Relaxed structures: Fm-3m SrTe(100) on Pn-3m SiC2N4(100)

2 cells of SrTe(100) on 1 of SiC2N4(100), with [010] along [010]; the film is strained by −0.6% and −0.6% in the plane and +0.4% along its normal. The learned potential PET-MAD placed the film on the substrate, for up to three pairs of terminations. DFT then relaxed up to 6 Å on each side of the interface, with the rest of the substrate held and the rest of the film rigid, and the same atoms of each slab alone.

The interface (12 C, 24 N, 6 Si, 12 Sr and 12 Te atoms), relaxed in r2SCAN+rVV10:
66
Lattice="6.6394 0 0 0 6.6394 0 0 0 51.2" pbc="T T F"
N 6.25 0.354 6.704
C 5.962 1.147 7.515
N 5.722 2.094 8.384
Si 4.474 2.384 9.335
N 3.151 1.415 9.565
C 2.099 1.264 10.158
N 4.364 3.817 10.193
C 5.108 4.778 10.338
N 5.747 5.762 10.523
N 1.057 1.089 10.713
Si 0.055 0.045 11.594
N 5.674 0.966 12.523
N 0.966 5.674 12.523
C 4.98 1.66 13.217
C 1.66 4.98 13.217
N 4.286 2.354 13.911
N 2.354 4.286 13.911
Si 3.32 3.32 14.877
N 2.354 2.354 15.843
N 4.286 4.286 15.843
C 1.66 1.66 16.537
C 4.98 4.98 16.537
N 0.966 0.966 17.231
N 5.674 5.674 17.231
Si 0 0 18.197
N 5.674 0.966 19.163
N 0.966 5.674 19.163
C 4.98 1.66 19.857
C 1.66 4.98 19.857
N 4.286 2.354 20.551
N 2.354 4.286 20.551
Si 3.466 3.466 21.497
N 4.605 4.561 22.088
N 2.6 2.669 22.718
C 5.499 5.025 22.744
C 1.696 2.045 23.204
N 6.446 5.499 23.333
N 0.758 1.455 23.72
Si 0.594 6.532 24.408
C 3.045 5.154 24.858
N 2.107 6.003 24.887
N 3.982 4.442 24.976
Te 5.895 0.163 26.609
Sr 5.413 3.449 26.811
Sr 2.465 6.589 27.391
Te 2.137 3.219 27.532
Te 5.611 3.308 30.583
Sr 2.302 3.274 30.696
Te 2.382 6.591 30.705
Sr 5.707 6.624 30.735
Te 2.33 3.287 34.019
Sr 5.649 3.287 34.019
Sr 2.33 6.607 34.019
Te 5.649 6.607 34.019
Sr 2.33 3.287 37.372
Te 5.649 3.287 37.372
Te 2.33 6.607 37.372
Sr 5.649 6.607 37.372
Te 2.335 3.292 40.683
Sr 5.656 3.291 40.727
Sr 2.336 6.611 40.727
Te 5.654 6.612 40.683
Sr 2.334 3.291 43.944
Sr 5.653 6.611 43.944
Te 5.653 3.293 44.074
Te 2.333 6.613 44.074

The strained slab of Fm-3m SrTe(100) alone (12 Sr and 12 Te atoms), relaxed in r2SCAN+rVV10:
24
Lattice="6.6394 0 0 0 6.6394 0 0 0 30.24" pbc="T T F"
Te 1.463 3.039 6.742
Te 4.782 6.358 6.742
Sr 4.783 3.036 6.872
Sr 1.463 6.356 6.872
Sr 1.462 3.035 10.089
Te 4.782 3.037 10.132
Te 1.462 6.357 10.132
Sr 4.782 6.355 10.089
Te 1.46 3.033 13.443
Sr 4.78 3.033 13.443
Sr 1.46 6.353 13.443
Te 4.78 6.353 13.443
Sr 1.46 3.033 16.796
Te 4.78 3.033 16.796
Te 1.46 6.353 16.796
Sr 4.78 6.353 16.796
Te 1.465 3.039 20.107
Te 4.784 6.358 20.107
Sr 4.786 3.037 20.151
Sr 1.466 6.357 20.151
Sr 1.464 3.037 23.368
Sr 4.783 6.357 23.368
Te 4.783 3.039 23.498
Te 1.463 6.359 23.498
